Relaxed point defects in MgSnN2 (Pna21)

Each is one defect in a periodic cell, named by the atoms that it adds and removes. Nearby atoms may have rearranged, and its site needn't be the most stable one. Unless it was free, the lattice is the bulk crystal's, which may come from another functional.

One interstitial Li atom (LiMg16N32Sn16), relaxed in r2SCAN with the lattice free:
65
Lattice="-5.9297 -6.8974 -5.5064 -5.9314 6.8898 -5.4951 5.9344 6.8884 -5.5002" pbc="T T T"
N -5.455 4.301 -14.38
Sn -3.467 7.775 -13.751
Mg -3.447 4.316 -13.746
Mg -6.416 6.046 -13.727
Li -1.596 11.223 -12.474
N -3.455 0.889 -11.671
N -3.457 7.738 -11.668
N -9.383 0.843 -11.648
N -6.42 2.617 -11.636
N -3.487 4.342 -11.643
N -6.457 6.034 -11.621
Mg -5.445 0.865 -11.037
Mg -8.429 2.603 -11.001
Mg -2.487 2.617 -11.013
Sn -5.45 4.329 -10.99
Sn -2.491 6.04 -10.994
Mg -2.525 9.432 -10.941
N -5.447 -2.59 -8.937
N -8.43 -0.82 -8.913
N -2.49 -0.826 -8.866
N -5.397 0.831 -8.927
N 0.496 0.885 -8.919
N -8.395 2.615 -8.869
N -2.484 2.576 -8.9
N -5.492 4.297 -8.897
N 0.387 4.305 -8.947
N -2.521 6.07 -8.911
N 0.497 7.794 -8.901
N -2.461 9.479 -8.865
Mg 2.334 4.328 -8.369
Mg -6.431 -0.866 -8.27
Sn -6.386 2.51 -8.326
Sn -0.519 2.58 -8.26
Mg -3.472 4.321 -8.258
Mg -6.383 6.124 -8.342
Mg -0.523 6.058 -8.273
Sn 2.469 7.772 -8.251
Mg -3.463 -2.577 -8.238
Sn -3.455 0.882 -8.208
Sn -3.459 7.776 -8.222
Sn -0.496 9.487 -8.215
N -6.42 -4.283 -6.18
N -6.463 -0.844 -6.162
N -0.46 2.627 -6.177
N -6.469 2.698 -6.211
N 2.511 4.363 -6.185
N -6.505 5.955 -6.194
N -0.496 6.025 -6.163
N -3.499 -2.55 -6.129
N -3.462 0.871 -6.131
N -3.454 4.343 -6.146
Mg -5.466 -6.046 -5.535
Sn -5.48 -2.559 -5.525
Sn -2.495 -0.85 -5.484
Mg -5.48 0.907 -5.513
Mg 0.486 0.883 -5.524
Mg -2.459 2.607 -5.505
Sn 0.515 4.329 -5.517
Sn -2.457 6.046 -5.488
Sn -5.384 4.326 -5.442
Sn 3.414 6.126 -5.418
N -2.498 -0.85 -3.386
N 0.525 0.936 -3.418
N -2.464 2.585 -3.401
Sn -0.499 2.612 -2.756

One interstitial F atom (FMg16N32Sn16, net moment 1 μB), relaxed in r2SCAN with the lattice free:
65
Lattice="-5.9022 -6.903 -5.5008 -5.9174 6.9134 -5.4974 5.9262 6.9004 -5.5232" pbc="T T T"
Mg -3.419 4.319 -13.794
Sn -3.385 7.823 -13.759
Mg -6.317 6.086 -13.744
N -3.395 0.894 -11.704
N -6.308 2.625 -11.719
N -3.438 4.336 -11.681
N -3.388 7.7 -11.674
N -6.389 6.044 -11.647
Mg -8.316 2.572 -11.16
Mg -5.391 0.876 -11.024
Mg -2.442 2.633 -11.023
Sn -5.391 4.334 -11.014
Sn -2.44 6.023 -11.012
Mg -2.517 9.512 -11.032
N -8.24 2.48 -9.11
N 0.451 4.334 -9.035
N 0.474 11.219 -8.956
N -8.407 -0.827 -8.926
N -5.356 0.891 -8.908
N 0.562 0.927 -8.903
N -2.407 2.599 -8.904
N -5.418 4.313 -8.932
N -2.473 6.054 -8.934
N 0.523 7.788 -8.935
N -2.429 9.448 -8.883
N -5.497 -2.602 -8.841
N -2.401 -0.749 -8.841
Mg 2.498 4.197 -8.686
Mg -3.413 -2.578 -8.354
Mg -6.413 -0.823 -8.261
Sn -6.373 2.596 -8.291
Sn -0.43 2.635 -8.252
Mg -3.422 4.326 -8.265
Mg -0.473 6.05 -8.297
Mg -6.395 6.055 -8.282
Sn -3.442 7.753 -8.282
Sn 2.48 7.752 -8.288
Sn -0.459 9.496 -8.288
Sn -3.417 0.93 -8.212
F 2.12 3.182 -7.125
N -6.373 -4.303 -6.166
N -3.438 -2.559 -6.167
N -6.419 -0.845 -6.172
N -0.482 2.646 -6.156
N -6.424 2.65 -6.199
N -3.468 4.348 -6.153
N -0.499 6.038 -6.166
N -6.38 6.078 -6.159
N -3.417 7.741 -6.211
N -3.425 0.869 -6.139
Sn -5.434 -2.559 -5.583
Mg -5.357 -6.004 -5.497
Sn -2.441 -0.845 -5.536
Mg -5.443 0.889 -5.522
Mg 0.52 0.882 -5.541
Mg -2.474 2.615 -5.501
Sn -5.434 4.339 -5.511
Sn -2.474 6.056 -5.5
Sn 0.422 4.347 -5.416
N 2.491 4.519 -5.363
Sn 3.575 6.246 -5.416
N -2.486 -0.866 -3.432
N 0.509 0.886 -3.431
N -2.462 2.559 -3.4
Sn -0.507 2.558 -2.737

One interstitial B atom (BMg16N32Sn16), relaxed in r2SCAN with the lattice free:
65
Lattice="5.9183 6.9305 5.5059 5.8894 -6.9706 -5.4244 5.8424 7.0229 -5.5404" pbc="T T T"
N 12.252 0.922 -8.851
Sn 11.268 2.639 -8.212
N 10.631 -0.1 -6.333
B 9.463 0.523 -6.287
N 8.273 1.117 -6.293
N 8.343 -2.723 -6.095
N 11.278 2.721 -6.122
N 14.201 4.309 -6.065
N 8.282 4.426 -6.093
N 11.235 6.057 -6.149
Mg 6.328 0.862 -5.481
Sn 6.32 4.351 -5.45
Sn 15.182 6.049 -5.524
Sn 9.28 6.12 -5.47
Mg 6.379 -6.122 -5.416
Sn 6.383 -2.62 -5.438
Mg 12.216 0.974 -5.423
Mg 9.308 2.818 -5.402
Sn 12.239 4.393 -5.429
Sn 9.81 -1.665 -5.099
N 6.361 -2.666 -3.353
N 6.412 0.851 -3.39
N 9.254 6.096 -3.382
N 15.092 6.113 -3.445
N 12.171 7.815 -3.409
N 9.293 9.538 -3.396
N 15.244 9.571 -3.435
N 12.273 0.816 -3.32
N 9.321 2.552 -3.333
N 12.224 4.293 -3.347
N 6.269 4.351 -3.345
N 9.358 -0.973 -3.195
Sn 14.153 7.89 -2.981
Mg 5.28 6.184 -2.888
Mg 5.405 -0.902 -2.729
Sn 8.372 0.799 -2.715
Sn 5.402 2.558 -2.712
Sn 11.301 2.559 -2.679
Mg 8.295 4.333 -2.705
Mg 14.241 4.316 -2.701
Mg 11.256 6.044 -2.705
Sn 8.308 7.818 -2.722
Sn 11.238 9.53 -2.668
Mg 8.322 -2.726 -2.604
N 2.464 0.763 -0.652
N 8.406 0.769 -0.609
N 5.463 2.436 -0.646
N 11.374 2.572 -0.606
N 8.36 4.294 -0.603
N 11.294 6.024 -0.596
N 8.319 7.751 -0.634
N 11.278 9.551 -0.587
N 11.293 13.011 -0.596
Mg 6.38 0.743 0.001
Mg 3.44 2.44 0
Mg 9.384 2.555 -0.004
Sn 9.305 6.034 0.045
Mg 9.284 9.526 0.04
Sn 6.423 4.132 0.156
N 9.312 6.053 2.129
N 9.345 9.492 2.143
N 6.464 4.15 2.272
Mg 8.43 4.27 2.844
Sn 8.36 7.773 2.774
Mg 5.515 5.995 2.857

One interstitial Cu atom (CuMg16N32Sn16), relaxed in r2SCAN with the lattice free:
65
Lattice="5.951 -6.8801 5.5264 5.9108 -6.9322 -5.5488 5.933 6.8991 -5.4832" pbc="T T T"
Mg 11.267 -1.012 -9.296
Cu 11.865 -0.037 -7.308
N 8.46 -6.067 -6.161
N 14.327 -6.011 -6.219
N 11.401 -4.258 -6.183
N 8.396 -2.559 -6.155
N 8.436 0.83 -6.168
N 11.41 -0.803 -5.722
Mg 6.451 -6.01 -5.639
Sn 6.506 4.181 -5.614
Mg 12.336 -6.031 -5.53
Mg 9.402 -4.3 -5.526
Mg 15.323 -4.305 -5.49
Sn 6.417 -2.576 -5.503
Mg 6.418 0.825 -5.516
Mg 9.426 2.575 -5.49
Sn 12.39 -2.603 -5.42
Sn 9.365 -0.866 -5.421
N 15.2 -7.767 -3.554
N 6.459 4.226 -3.521
N 12.332 -9.515 -3.423
N 9.374 -7.757 -3.417
N 6.43 -6.05 -3.432
N 12.392 -6.035 -3.417
N 9.408 -4.331 -3.416
N 15.351 -4.342 -3.377
N 6.391 -2.612 -3.418
N 6.429 0.89 -3.399
N 9.428 2.605 -3.373
N 12.355 -2.625 -3.324
N 9.348 -0.829 -3.324
Mg 8.378 -9.49 -2.78
Mg 14.335 -9.486 -2.761
Mg 11.385 -7.764 -2.765
Sn 11.378 -4.356 -2.758
Mg 8.386 -2.609 -2.764
Mg 5.445 -0.851 -2.751
Sn 14.359 -6.06 -2.74
Sn 8.451 -6.037 -2.74
Sn 5.413 -4.294 -2.736
Mg 11.383 -0.85 -2.703
Sn 8.391 0.918 -2.748
Sn 5.458 2.608 -2.73
N 11.395 -4.341 -0.682
N 2.54 -2.571 -0.688
N 8.359 -2.604 -0.669
N 11.393 -11.16 -0.631
N 8.397 -9.454 -0.647
N 11.362 -7.771 -0.648
N 8.439 -6.029 -0.633
N 5.493 -4.292 -0.636
N 5.442 -0.851 -0.631
N 11.366 -0.892 -0.43
Sn 9.261 -0.853 -0.102
Sn 9.402 -7.751 0.022
Mg 9.418 -4.289 0.02
Sn 6.411 -2.561 0.038
Sn 3.483 -0.859 0.045
Mg 6.521 -5.892 0.289
N 9.388 -7.717 2.11
N 9.438 -4.287 2.143
N 6.476 -5.97 2.327
Mg 8.45 -9.482 2.74
Sn 8.483 -5.998 2.836
Sn 5.433 -4.247 2.842

One interstitial Al atom (AlMg16N32Sn16), relaxed in r2SCAN with the lattice free:
65
Lattice="-5.9612 -6.9884 -5.3884 -5.8368 7.0158 -5.5566 5.9195 -6.8817 -5.4774" pbc="T T T"
N -4.967 -5.598 -14.496
Sn -6.263 -4.22 -13.658
Sn -4.141 -7.079 -13.174
N -6.345 -4.297 -11.565
N -3.421 -2.538 -11.602
N -6.339 -0.822 -11.58
N -9.367 -2.558 -11.504
N -3.439 -9.551 -11.37
N -3.496 -6.136 -11.384
Mg -2.498 -4.338 -10.984
Sn -8.307 -0.863 -10.991
Sn -2.426 -0.808 -10.982
Sn -5.391 -2.559 -10.925
Sn -2.45 -7.801 -10.72
Mg -5.508 -6.057 -10.733
Al -9.098 1.425 -9.55
N 0.401 -2.745 -8.952
N -8.31 -0.209 -8.996
N 0.518 -6.105 -8.875
N -2.496 -0.804 -8.895
N -5.314 0.98 -8.866
N -2.292 2.644 -8.856
N 0.441 -9.488 -8.801
N -2.523 -4.324 -8.77
N -5.561 -2.554 -8.844
N -2.519 -7.77 -8.627
N -5.491 -6.052 -8.632
Sn -0.508 -4.435 -8.268
Mg -3.552 -2.514 -8.259
Sn -6.365 2.682 -8.295
Mg 2.464 -9.493 -8.19
Sn 2.469 -6.024 -8.152
Mg -6.43 -0.702 -8.201
Sn -3.353 0.964 -8.207
Mg -3.452 -9.599 -8.074
Mg -0.476 -7.783 -8.116
Sn -3.499 -6.021 -8.087
Sn -6.473 -4.279 -8.112
Mg 2.295 -2.8 -8.081
Mg -0.662 -1.195 -8.104
N -0.333 -4.27 -6.196
N -3.537 -2.436 -6.179
N -6.403 2.642 -6.202
N 2.505 -6.068 -6.068
N -6.473 -0.881 -6.073
N -3.399 0.929 -6.122
N -6.357 6.096 -6.12
N -6.428 -4.294 -6.044
N -0.549 -0.876 -6.024
N -3.389 -5.992 -5.932
Mg -2.306 -4.007 -5.754
Mg -5.551 -6.095 -5.487
Mg -5.425 0.878 -5.525
Mg -2.415 2.666 -5.501
Sn -5.411 4.34 -5.529
Mg 0.496 -6.058 -5.414
Mg 3.485 -4.321 -5.396
Sn -5.457 -2.576 -5.408
Sn 0.533 -2.563 -5.374
Sn -2.524 -0.801 -5.394
N -2.344 -4.089 -3.645
N -2.472 2.584 -3.377
N 0.517 -2.614 -3.304
N -2.5 -0.835 -3.32
Mg -0.496 -0.872 -2.686

One interstitial Zn atom (Mg16N32Sn16Zn), relaxed in r2SCAN with the lattice free:
65
Lattice="5.956 6.8989 5.5085 5.9433 -6.8986 -5.4954 5.9437 6.9161 -5.5167" pbc="T T T"
N 12.441 0.884 -8.854
Sn 11.437 2.602 -8.243
N 8.521 0.849 -6.185
N 8.481 4.355 -6.171
N 8.411 -2.573 -6.132
N 11.536 2.637 -6.128
N 14.379 4.231 -6.091
Mg 12.28 0.7 -5.691
Sn 12.307 4.54 -5.653
Mg 6.523 0.849 -5.551
Mg 6.43 -6.033 -5.46
Sn 6.449 -2.58 -5.471
Sn 9.415 -0.879 -5.483
Mg 9.466 2.604 -5.516
Sn 6.508 4.361 -5.54
Sn 15.396 6.011 -5.519
Sn 9.401 6.073 -5.459
Mg 13.598 2.552 -4.591
N 6.483 0.897 -3.451
N 12.522 0.988 -3.527
N 12.486 4.2 -3.53
N 6.444 4.291 -3.459
N 6.464 -2.598 -3.377
N 9.436 -0.838 -3.399
N 9.44 2.577 -3.407
N 9.447 6.073 -3.374
N 15.392 6.07 -3.437
N 12.468 7.762 -3.444
N 9.492 9.489 -3.415
N 15.431 9.483 -3.403
Mg 5.475 -0.823 -2.834
Sn 5.466 2.588 -2.798
Mg 8.443 4.321 -2.77
Mg 5.476 6.02 -2.816
Mg 11.478 6.021 -2.776
Sn 14.435 7.776 -2.766
Sn 11.485 9.489 -2.84
Mg 8.484 -2.606 -2.739
Sn 8.441 0.868 -2.75
Sn 11.373 2.596 -2.71
Mg 14.457 4.389 -2.689
Sn 8.48 7.809 -2.74
N 11.614 9.508 -0.756
N 5.374 -0.72 -0.733
N 8.483 0.818 -0.665
N 5.484 2.609 -0.706
N 8.448 4.355 -0.667
N 5.404 5.924 -0.72
N 11.422 6.026 -0.661
N 11.429 12.946 -0.695
N 2.482 0.859 -0.599
N 11.44 2.608 -0.636
N 8.463 7.86 -0.606
Zn 9.774 9.479 -0.214
Mg 6.482 0.905 -0.034
Mg 3.493 2.602 -0.005
Mg 9.434 2.592 -0.001
Sn 6.478 4.294 -0.031
Sn 9.441 6.066 -0.011
N 6.477 4.31 2.054
N 9.44 6.026 2.07
N 9.405 9.446 2.055
Mg 8.482 4.294 2.734
Mg 5.514 6.069 2.7
Sn 8.504 7.67 2.858

One interstitial P atom (Mg16N32PSn16, net moment 1 μB), relaxed in r2SCAN with the lattice free:
65
Lattice="-5.9972 -6.9137 -5.5153 -6.0015 6.9093 -5.5051 6.0094 6.9056 -5.5183" pbc="T T T"
P -5.173 7.714 -14.883
N -5.529 4.331 -14.422
Mg -3.477 4.354 -13.804
Sn -3.065 7.746 -13.758
Mg -6.702 5.874 -13.617
N -3.456 0.839 -11.67
N -6.433 2.598 -11.704
N -3.511 4.36 -11.698
N -3.386 7.749 -11.697
N -6.581 5.924 -11.527
Mg -2.491 2.612 -11.061
Mg -5.47 0.873 -11.015
Mg -8.451 2.582 -11.03
Sn -5.463 4.285 -11.002
Sn -2.45 6.015 -11.025
Mg -2.439 9.529 -11.05
N -2.583 -0.886 -8.965
N -2.472 6.074 -8.951
N -5.439 -2.599 -8.923
N -8.276 -0.941 -8.949
N -5.416 0.9 -8.89
N -8.282 2.634 -8.9
N -2.598 2.672 -8.931
N -5.469 4.337 -8.94
N 0.471 4.276 -8.916
N 0.561 7.812 -8.929
N -2.416 9.513 -8.942
Mg -6.555 6.015 -8.42
Sn -3.421 7.806 -8.351
Mg -3.488 -2.635 -8.262
Sn -3.436 0.875 -8.276
Mg 2.518 4.268 -8.275
Mg -3.54 4.407 -8.256
Mg -0.449 6.093 -8.304
Sn -0.451 9.491 -8.269
Mg -6.344 -0.876 -8.231
Sn -6.347 2.636 -8.217
Sn 2.51 7.78 -8.235
Sn -0.754 2.855 -8.06
N -0.111 0.919 -8.022
N -6.543 -4.248 -6.297
N -6.599 5.946 -6.309
N -3.381 7.756 -6.267
N -3.44 0.843 -6.19
N 2.49 4.329 -6.171
N -0.474 6.074 -6.195
N -3.536 -2.611 -6.13
N -6.473 -0.897 -6.115
N -6.406 2.637 -6.137
N -3.535 4.394 -6.132
N -0.57 2.789 -5.996
Mg 0.449 0.876 -5.896
Sn -5.517 -2.656 -5.499
Sn -2.561 -0.894 -5.47
Mg -5.463 0.866 -5.52
Mg -2.583 2.632 -5.459
Sn -5.508 4.397 -5.479
Sn 0.548 4.422 -5.468
Sn 3.512 6.029 -5.534
Sn -2.441 6.061 -5.522
N -2.593 -0.847 -3.406
N -2.536 2.582 -3.387
N 0.527 0.9 -3.229
Sn -0.538 2.667 -2.869
Mg 0.472 0.834 -0.758

One interstitial C atom (CMg16N32Sn16), relaxed in r2SCAN with the lattice free:
65
Lattice="5.9335 6.9124 5.4798 5.9598 -6.9421 -5.4709 5.9252 6.9299 -5.4928" pbc="T T T"
N 12.385 0.899 -8.867
Sn 11.355 2.578 -8.239
N 8.372 -2.62 -6.218
N 8.406 0.836 -6.248
N 11.375 2.587 -6.161
N 8.381 4.335 -6.165
N 11.334 6.023 -6.156
N 14.249 4.233 -6.046
Sn 9.387 -0.891 -5.659
Sn 15.325 6.013 -5.708
Mg 6.4 0.871 -5.555
Mg 9.369 2.58 -5.553
Mg 6.46 -6.05 -5.465
Sn 6.426 -2.602 -5.513
Mg 12.347 0.828 -5.527
Sn 6.431 4.3 -5.466
Sn 12.292 4.309 -5.466
Sn 9.363 6.048 -5.523
C 9.212 -0.613 -3.475
N 15.272 6.069 -3.549
N 6.407 -2.63 -3.419
N 12.357 0.846 -3.394
N 6.31 0.951 -3.429
N 9.397 2.675 -3.435
N 6.383 4.29 -3.395
N 12.271 4.288 -3.397
N 9.343 6.072 -3.443
N 12.323 7.806 -3.413
N 9.378 9.43 -3.428
N 15.344 9.485 -3.426
Mg 14.3 4.327 -2.87
Mg 5.39 6.076 -2.892
Sn 14.317 7.766 -2.855
Mg 5.43 -0.86 -2.774
Mg 8.391 4.367 -2.767
Mg 11.342 6.055 -2.771
Sn 8.383 7.748 -2.752
Sn 11.345 9.529 -2.782
Sn 8.231 1.128 -2.717
Sn 5.336 2.637 -2.742
Sn 11.349 2.564 -2.745
Mg 8.314 -2.906 -2.621
N 9.666 -1.355 -2.558
N 5.422 6.027 -0.757
N 2.491 0.84 -0.687
N 8.385 0.875 -0.665
N 5.429 2.623 -0.668
N 11.395 2.588 -0.667
N 8.387 4.336 -0.667
N 11.344 6.016 -0.652
N 8.412 7.734 -0.673
N 11.361 9.546 -0.7
N 11.448 12.966 -0.541
Mg 6.383 0.853 -0.017
Mg 3.422 2.601 -0.038
Mg 9.388 2.592 -0.021
Sn 6.411 4.336 -0.049
Sn 9.379 6.033 -0.005
Mg 9.36 9.488 -0.017
N 6.461 4.254 2.027
N 9.341 6.071 2.074
N 9.33 9.504 2.068
Mg 8.438 4.276 2.7
Sn 8.383 7.794 2.719
Mg 5.733 5.98 2.873
